Relaxed structures from a DFT study of SiHF adsorbed on Si-terminated NbSi2(10-12)

They can include metastable forms and reference structures, such as a clean host or a free molecule. Learned potentials proposed many of the starting structures, and made any amorphous part.

A slab (FHNb27Si61), relaxed in rev-vdW-DF2 with the first 45 atoms held:
90
Lattice="14.3393 0 0 -4.658 10.7008 0 0 0 22.5" pbc="T T F"
Si 10.837 1.617 6
Si 6.56 2.243 6.037
Si -0.275 5.184 6
Si 9.787 5.81 6.037
Si 2.952 8.751 6
Si -1.325 9.377 6.037
Si 13.782 0.504 6.487
Si 2.67 4.071 6.487
Si 5.897 7.638 6.487
Nb 8.364 0.541 6.881
Si 4.105 1.081 6.863
Nb 11.592 4.108 6.881
Si 7.332 4.648 6.863
Nb 0.479 7.674 6.881
Si 10.559 8.215 6.863
Nb 0.284 2.986 7.313
Nb 3.511 6.553 7.313
Nb 6.738 10.12 7.313
Nb 1.702 0.082 7.744
Nb 4.929 3.648 7.744
Nb 8.156 7.215 7.744
Si 9.119 3.031 7.763
Si -1.993 6.598 7.763
Si 1.234 10.165 7.763
Si 12.238 1.901 8.138
Si 1.126 5.468 8.138
Si 4.353 9.035 8.138
Si 6.803 2.023 8.588
Si 2.526 2.649 8.626
Si 10.03 5.59 8.588
Si 5.753 6.216 8.626
Si -1.082 9.157 8.588
Si 8.981 9.783 8.626
Si 9.748 0.911 9.076
Si -1.364 4.478 9.076
Si 1.863 8.045 9.076
Nb 4.331 0.947 9.47
Si 0.071 1.487 9.451
Nb 7.558 4.514 9.47
Si 3.298 5.054 9.451
Nb 10.785 8.081 9.47
Si 6.525 8.621 9.451
Nb 10.589 3.393 9.901
Nb -0.523 6.96 9.901
Nb 2.704 10.526 9.901
Nb 12.009 0.489 10.308
Si 5.079 3.42 10.312
Nb 0.89 4.057 10.301
Nb 4.115 7.614 10.318
Si -2.799 10.557 10.323
Si 8.326 7.005 10.368
Si 8.233 2.302 10.706
Si 11.458 5.856 10.703
Si 0.339 9.439 10.709
Si 12.831 3.051 11.166
Si 6.032 6.014 11.158
Si 1.73 6.615 11.168
Si 9.211 9.563 11.213
Si 4.954 10.197 11.185
Si 2.719 2.433 11.254
Si 5.71 1.313 11.703
Si 8.914 4.904 11.712
Si -2.16 8.453 11.71
Nb 0.305 1.377 12.053
Nb 3.565 4.943 12.064
Nb 6.751 8.5 12.067
Si 10.46 1.902 12.224
Si -0.638 5.452 12.207
Si 2.557 9.056 12.197
Nb 3.358 0.201 12.403
Nb 6.562 3.734 12.385
Nb 9.886 7.356 12.44
Si 12.25 0.282 12.929
Nb 7.97 0.885 12.858
Si 1.18 3.823 12.938
Nb 11.187 4.475 12.867
Nb 0.101 8.021 12.867
Si 4.371 7.395 12.953
Si 4.2 2.596 13.207
Si -3.671 9.773 13.203
Si 12.878 2.696 13.578
Si 8.921 3.274 13.594
Si 6.344 6.044 13.555
Si 1.774 6.232 13.574
Si -2.118 6.848 13.616
Si 4.914 9.749 13.607
Si 1.028 10.429 13.604
H 9.22 6.64 14.163
Si 8.017 7.721 14.171
F 7.982 8.201 15.711

A slab (FHNb27Si61), relaxed in rev-vdW-DF2 with the first 45 atoms held:
90
Lattice="14.3393 0 0 -4.658 10.7008 0 0 0 22.5" pbc="T T F"
Si 10.837 1.617 6
Si 6.56 2.243 6.037
Si -0.275 5.184 6
Si 9.787 5.81 6.037
Si 2.952 8.751 6
Si -1.325 9.377 6.037
Si 13.782 0.504 6.487
Si 2.67 4.071 6.487
Si 5.897 7.638 6.487
Nb 8.364 0.541 6.881
Si 4.105 1.081 6.863
Nb 11.592 4.108 6.881
Si 7.332 4.648 6.863
Nb 0.479 7.674 6.881
Si 10.559 8.215 6.863
Nb 0.284 2.986 7.313
Nb 3.511 6.553 7.313
Nb 6.738 10.12 7.313
Nb 1.702 0.082 7.744
Nb 4.929 3.648 7.744
Nb 8.156 7.215 7.744
Si 9.119 3.031 7.763
Si -1.993 6.598 7.763
Si 1.234 10.165 7.763
Si 12.238 1.901 8.138
Si 1.126 5.468 8.138
Si 4.353 9.035 8.138
Si 6.803 2.023 8.588
Si 2.526 2.649 8.626
Si 10.03 5.59 8.588
Si 5.753 6.216 8.626
Si -1.082 9.157 8.588
Si 8.981 9.783 8.626
Si 9.748 0.911 9.076
Si -1.364 4.478 9.076
Si 1.863 8.045 9.076
Nb 4.331 0.947 9.47
Si 0.071 1.487 9.451
Nb 7.558 4.514 9.47
Si 3.298 5.054 9.451
Nb 10.785 8.081 9.47
Si 6.525 8.621 9.451
Nb 10.589 3.393 9.901
Nb -0.523 6.96 9.901
Nb 2.704 10.526 9.901
Nb 12.006 0.494 10.309
Si 5.077 3.423 10.319
Nb 0.892 4.063 10.312
Si 8.315 7.001 10.331
Nb 4.118 7.637 10.311
Si -2.799 10.565 10.32
Si 8.216 2.294 10.71
Si 11.447 5.87 10.744
Si 0.333 9.444 10.709
Si 12.844 3.055 11.155
Si 5.941 5.997 11.221
Si 1.723 6.631 11.171
Si 4.949 10.203 11.184
Si 2.725 2.435 11.253
Si 9.179 9.568 11.258
Si 8.962 4.878 11.635
Si 5.709 1.337 11.712
Si -2.167 8.47 11.674
Nb 0.313 1.374 12.043
Nb 3.537 4.952 12.038
Nb 6.758 8.515 12.032
Si 10.474 1.902 12.223
Si -0.659 5.474 12.216
Si 2.571 9.039 12.212
Nb 3.361 0.209 12.403
Nb 6.577 3.797 12.402
Nb 9.798 7.327 12.483
Nb 7.966 0.889 12.872
Si 1.151 3.821 12.943
Nb 11.226 4.448 12.939
Nb 0.085 8.023 12.864
Si 12.255 0.201 12.951
Si 4.357 7.366 12.953
Si 4.187 2.64 13.209
Si 7.443 6.248 13.204
Si -3.67 9.775 13.206
Si 12.856 2.567 13.545
Si 8.821 3.289 13.585
Si 1.725 6.198 13.575
Si -2.176 6.987 13.632
Si 4.898 9.719 13.583
Si 1.032 10.434 13.606
Si 9.548 5.563 14.498
H 11.188 4.971 14.755
F 9.376 5.812 16.084

A slab (FHNb27Si61), relaxed in rev-vdW-DF2 with the first 45 atoms held:
90
Lattice="14.3393 0 0 -4.658 10.7008 0 0 0 22.5" pbc="T T F"
Si 10.837 1.617 6
Si 6.56 2.243 6.037
Si -0.275 5.184 6
Si 9.787 5.81 6.037
Si 2.952 8.751 6
Si -1.325 9.377 6.037
Si 13.782 0.504 6.487
Si 2.67 4.071 6.487
Si 5.897 7.638 6.487
Nb 8.364 0.541 6.881
Si 4.105 1.081 6.863
Nb 11.592 4.108 6.881
Si 7.332 4.648 6.863
Nb 0.479 7.674 6.881
Si 10.559 8.215 6.863
Nb 0.284 2.986 7.313
Nb 3.511 6.553 7.313
Nb 6.738 10.12 7.313
Nb 1.702 0.082 7.744
Nb 4.929 3.648 7.744
Nb 8.156 7.215 7.744
Si 9.119 3.031 7.763
Si -1.993 6.598 7.763
Si 1.234 10.165 7.763
Si 12.238 1.901 8.138
Si 1.126 5.468 8.138
Si 4.353 9.035 8.138
Si 6.803 2.023 8.588
Si 2.526 2.649 8.626
Si 10.03 5.59 8.588
Si 5.753 6.216 8.626
Si -1.082 9.157 8.588
Si 8.981 9.783 8.626
Si 9.748 0.911 9.076
Si -1.364 4.478 9.076
Si 1.863 8.045 9.076
Nb 4.331 0.947 9.47
Si 0.071 1.487 9.451
Nb 7.558 4.514 9.47
Si 3.298 5.054 9.451
Nb 10.785 8.081 9.47
Si 6.525 8.621 9.451
Nb 10.589 3.393 9.901
Nb -0.523 6.96 9.901
Nb 2.704 10.526 9.901
Nb 12.006 0.491 10.311
Si 5.079 3.436 10.328
Nb 0.893 4.064 10.308
Si 8.319 6.987 10.328
Nb 4.119 7.626 10.308
Si -2.809 10.552 10.317
Si 8.217 2.304 10.729
Si 11.449 5.871 10.71
Si 0.333 9.429 10.71
Si 2.723 2.419 11.208
Si 12.841 3.066 11.172
Si 5.926 5.975 11.236
Si 1.72 6.628 11.182
Si 4.957 10.184 11.158
Si 9.18 9.559 11.253
Si 5.709 1.323 11.635
Si 8.946 4.857 11.734
Si -2.176 8.459 11.709
Nb 0.314 1.379 12.033
Nb 3.527 4.949 12.04
Nb 6.755 8.521 12.04
Si 10.481 1.872 12.161
Si -0.646 5.464 12.213
Si 2.602 9.024 12.233
Nb 3.346 0.215 12.392
Nb 9.824 7.329 12.414
Nb 6.589 3.756 12.486
Si 12.278 0.245 12.95
Nb 7.949 0.898 12.89
Nb 11.212 4.449 12.864
Nb 0.078 8.009 12.871
Si 1.143 3.791 12.951
Si 4.379 7.344 12.96
Si 7.445 6.265 13.125
Si 4.129 2.667 13.238
Si -3.69 9.776 13.207
Si 0.988 10.399 13.549
Si 12.852 2.62 13.575
Si 9.06 3.213 13.635
Si 1.678 6.156 13.584
Si -2.178 6.86 13.608
Si 4.929 9.741 13.565
H 6.532 3.863 14.376
Si 6.198 2.138 14.464
F 6.172 2.19 16.078

A slab (FHNb27Si61), relaxed in rev-vdW-DF2 with the first 45 atoms held:
90
Lattice="14.3393 0 0 -4.658 10.7008 0 0 0 22.5" pbc="T T F"
Si 10.837 1.617 6
Si 6.56 2.243 6.037
Si -0.275 5.184 6
Si 9.787 5.81 6.037
Si 2.952 8.751 6
Si -1.325 9.377 6.037
Si 13.782 0.504 6.487
Si 2.67 4.071 6.487
Si 5.897 7.638 6.487
Nb 8.364 0.541 6.881
Si 4.105 1.081 6.863
Nb 11.592 4.108 6.881
Si 7.332 4.648 6.863
Nb 0.479 7.674 6.881
Si 10.559 8.215 6.863
Nb 0.284 2.986 7.313
Nb 3.511 6.553 7.313
Nb 6.738 10.12 7.313
Nb 1.702 0.082 7.744
Nb 4.929 3.648 7.744
Nb 8.156 7.215 7.744
Si 9.119 3.031 7.763
Si -1.993 6.598 7.763
Si 1.234 10.165 7.763
Si 12.238 1.901 8.138
Si 1.126 5.468 8.138
Si 4.353 9.035 8.138
Si 6.803 2.023 8.588
Si 2.526 2.649 8.626
Si 10.03 5.59 8.588
Si 5.753 6.216 8.626
Si -1.082 9.157 8.588
Si 8.981 9.783 8.626
Si 9.748 0.911 9.076
Si -1.364 4.478 9.076
Si 1.863 8.045 9.076
Nb 4.331 0.947 9.47
Si 0.071 1.487 9.451
Nb 7.558 4.514 9.47
Si 3.298 5.054 9.451
Nb 10.785 8.081 9.47
Si 6.525 8.621 9.451
Nb 10.589 3.393 9.901
Nb -0.523 6.96 9.901
Nb 2.704 10.526 9.901
Nb 12.003 0.49 10.303
Nb 0.884 4.052 10.312
Si 8.326 6.996 10.316
Nb 4.125 7.619 10.316
Si -2.808 10.556 10.32
Si 5.092 3.433 10.374
Si 8.234 2.3 10.709
Si 11.445 5.872 10.71
Si 0.348 9.436 10.709
Si 2.795 2.432 11.106
Si 12.838 3.05 11.171
Si 6.004 5.99 11.168
Si 1.732 6.627 11.201
Si 4.946 10.19 11.169
Si 9.183 9.572 11.257
Si 5.701 1.326 11.696
Si 8.922 4.885 11.743
Si -2.178 8.456 11.707
Nb 6.764 8.516 12.042
Nb 0.344 1.391 12.065
Nb 3.534 4.92 12.123
Si 10.48 1.887 12.196
Si -0.679 5.496 12.184
Si 2.569 9.021 12.229
Nb 3.344 0.187 12.408
Nb 6.636 3.789 12.434
Nb 9.804 7.339 12.412
Si 12.295 0.257 12.939
Nb 7.973 0.892 12.861
Si 1.108 3.823 12.946
Nb 11.202 4.456 12.862
Si 4.416 7.423 12.918
Nb 0.083 8.018 12.861
Si 7.345 6.234 13.228
Si -3.688 9.736 13.22
Si 3.183 2.531 13.445
Si 12.87 2.661 13.577
Si 8.992 3.245 13.612
Si 1.623 6.14 13.624
Si -2.204 6.861 13.602
Si 4.994 9.816 13.585
Si 1.047 10.41 13.605
Si 5.123 5.052 14.192
F 5.787 3.523 14.678
H 5.007 5.707 15.532

A slab (FHNb27Si61), relaxed in rev-vdW-DF2 with the first 45 atoms held:
90
Lattice="14.3393 0 0 -4.658 10.7008 0 0 0 22.5" pbc="T T F"
Si 10.837 1.617 6
Si 6.56 2.243 6.037
Si -0.275 5.184 6
Si 9.787 5.81 6.037
Si 2.952 8.751 6
Si -1.325 9.377 6.037
Si 13.782 0.504 6.487
Si 2.67 4.071 6.487
Si 5.897 7.638 6.487
Nb 8.364 0.541 6.881
Si 4.105 1.081 6.863
Nb 11.592 4.108 6.881
Si 7.332 4.648 6.863
Nb 0.479 7.674 6.881
Si 10.559 8.215 6.863
Nb 0.284 2.986 7.313
Nb 3.511 6.553 7.313
Nb 6.738 10.12 7.313
Nb 1.702 0.082 7.744
Nb 4.929 3.648 7.744
Nb 8.156 7.215 7.744
Si 9.119 3.031 7.763
Si -1.993 6.598 7.763
Si 1.234 10.165 7.763
Si 12.238 1.901 8.138
Si 1.126 5.468 8.138
Si 4.353 9.035 8.138
Si 6.803 2.023 8.588
Si 2.526 2.649 8.626
Si 10.03 5.59 8.588
Si 5.753 6.216 8.626
Si -1.082 9.157 8.588
Si 8.981 9.783 8.626
Si 9.748 0.911 9.076
Si -1.364 4.478 9.076
Si 1.863 8.045 9.076
Nb 4.331 0.947 9.47
Si 0.071 1.487 9.451
Nb 7.558 4.514 9.47
Si 3.298 5.054 9.451
Nb 10.785 8.081 9.47
Si 6.525 8.621 9.451
Nb 10.589 3.393 9.901
Nb -0.523 6.96 9.901
Nb 2.704 10.526 9.901
Nb 12.006 0.49 10.306
Si 5.074 3.428 10.33
Nb 0.892 4.062 10.31
Si 8.318 7.004 10.319
Nb 4.128 7.623 10.307
Si -2.801 10.563 10.324
Si 8.234 2.295 10.707
Si 11.443 5.868 10.714
Si 0.334 9.436 10.71
Si 2.724 2.43 11.244
Si 12.832 3.068 11.178
Si 1.716 6.637 11.18
Si 4.944 10.2 11.175
Si 5.97 5.987 11.289
Si 9.18 9.566 11.258
Si 5.71 1.323 11.697
Si -2.176 8.469 11.709
Si 8.9 4.899 11.758
Nb 0.308 1.388 12.038
Nb 3.525 4.958 12.034
Nb 6.754 8.527 12.036
Si 10.482 1.889 12.198
Si -0.646 5.466 12.213
Si 2.57 9.028 12.203
Nb 3.363 0.21 12.415
Nb 6.592 3.74 12.445
Nb 9.821 7.339 12.411
Si 12.273 0.23 12.945
Nb 7.965 0.881 12.869
Si 1.156 3.808 12.949
Nb 11.182 4.454 12.876
Si 4.366 7.37 12.944
Nb 0.079 8.024 12.865
Si 4.192 2.639 13.216
Si -3.689 9.773 13.213
Si 7.439 6.317 13.271
Si 12.817 2.614 13.576
Si 8.961 3.234 13.601
Si 1.715 6.188 13.582
Si -2.187 6.864 13.592
Si 4.931 9.744 13.577
Si 1.041 10.424 13.603
Si 6.529 4.689 14.858
F 5.175 5.243 15.577
H 7.487 4.581 16.005

A slab (FHNb27Si61), relaxed in rev-vdW-DF2 with the first 45 atoms held:
90
Lattice="14.3393 0 0 -4.658 10.7008 0 0 0 22.5" pbc="T T F"
Si 10.837 1.617 6
Si 6.56 2.243 6.037
Si -0.275 5.184 6
Si 9.787 5.81 6.037
Si 2.952 8.751 6
Si -1.325 9.377 6.037
Si 13.782 0.504 6.487
Si 2.67 4.071 6.487
Si 5.897 7.638 6.487
Nb 8.364 0.541 6.881
Si 4.105 1.081 6.863
Nb 11.592 4.108 6.881
Si 7.332 4.648 6.863
Nb 0.479 7.674 6.881
Si 10.559 8.215 6.863
Nb 0.284 2.986 7.313
Nb 3.511 6.553 7.313
Nb 6.738 10.12 7.313
Nb 1.702 0.082 7.744
Nb 4.929 3.648 7.744
Nb 8.156 7.215 7.744
Si 9.119 3.031 7.763
Si -1.993 6.598 7.763
Si 1.234 10.165 7.763
Si 12.238 1.901 8.138
Si 1.126 5.468 8.138
Si 4.353 9.035 8.138
Si 6.803 2.023 8.588
Si 2.526 2.649 8.626
Si 10.03 5.59 8.588
Si 5.753 6.216 8.626
Si -1.082 9.157 8.588
Si 8.981 9.783 8.626
Si 9.748 0.911 9.076
Si -1.364 4.478 9.076
Si 1.863 8.045 9.076
Nb 4.331 0.947 9.47
Si 0.071 1.487 9.451
Nb 7.558 4.514 9.47
Si 3.298 5.054 9.451
Nb 10.785 8.081 9.47
Si 6.525 8.621 9.451
Nb 10.589 3.393 9.901
Nb -0.523 6.96 9.901
Nb 2.704 10.526 9.901
Nb 12.013 0.486 10.335
Si 5.081 3.422 10.323
Nb 0.893 4.055 10.309
Si 8.307 6.995 10.334
Nb 4.109 7.623 10.3
Si -2.784 10.567 10.319
Si 8.223 2.306 10.713
Si 11.452 5.865 10.713
Si 0.332 9.438 10.712
Si 12.822 3.069 11.191
Si 5.946 5.984 11.197
Si 1.72 6.625 11.174
Si 9.249 9.569 11.176
Si 4.952 10.205 11.186
Si 2.729 2.428 11.262
Si 5.708 1.327 11.707
Si 8.919 4.9 11.734
Si -2.195 8.437 11.745
Nb 0.303 1.401 12.03
Nb 3.534 4.946 12.036
Nb 6.78 8.512 12.086
Si 10.444 1.895 12.212
Si -0.641 5.457 12.2
Si 2.577 9.029 12.198
Nb 3.361 0.195 12.419
Nb 6.573 3.766 12.412
Nb 9.797 7.337 12.456
Nb 7.963 0.876 12.864
Si 1.152 3.802 12.948
Nb 11.193 4.444 12.866
Si 4.395 7.34 12.934
Nb 0.077 8.014 12.864
Si 12.294 0.316 12.962
Si 4.201 2.627 13.219
Si 7.258 6.177 13.237
Si -3.702 9.876 13.225
Si 12.823 2.634 13.613
Si 8.925 3.265 13.604
Si 1.697 6.168 13.571
Si -2.155 6.809 13.61
Si 4.869 9.694 13.59
Si 1.035 10.415 13.59
Si 8.548 8.845 14.06
H 9.282 7.261 14.285
F 8.205 8.964 15.634
